Relaxed structures: Im-3m Nb(100) on Fm-3m ZrN(100)

1 cell of Nb(100) on 1 of ZrN(100), with [010] along [011]; the film is strained by −1.7% and −1.7% in the plane and +2.2% along its normal. The learned potential PET-MAD placed the film on the substrate, for up to three pairs of terminations. DFT then relaxed up to 6 Å on each side of the interface, with the rest of the substrate held and the rest of the film rigid, and the same atoms of each slab alone.

The strained slab of Im-3m Nb(100) alone (Nb7), relaxed in r2SCAN+rVV10:
7
Lattice="3.2387 0 0 0 3.2387 0 0 0 23.04" pbc="T T F"
Nb 1.613 1.634 6.603
Nb 3.237 0.018 8.139
Nb 1.621 1.64 9.794
Nb 0.011 0.024 11.516
Nb 1.629 1.643 13.206
Nb 0.009 0.022 14.885
Nb 1.627 1.638 16.404
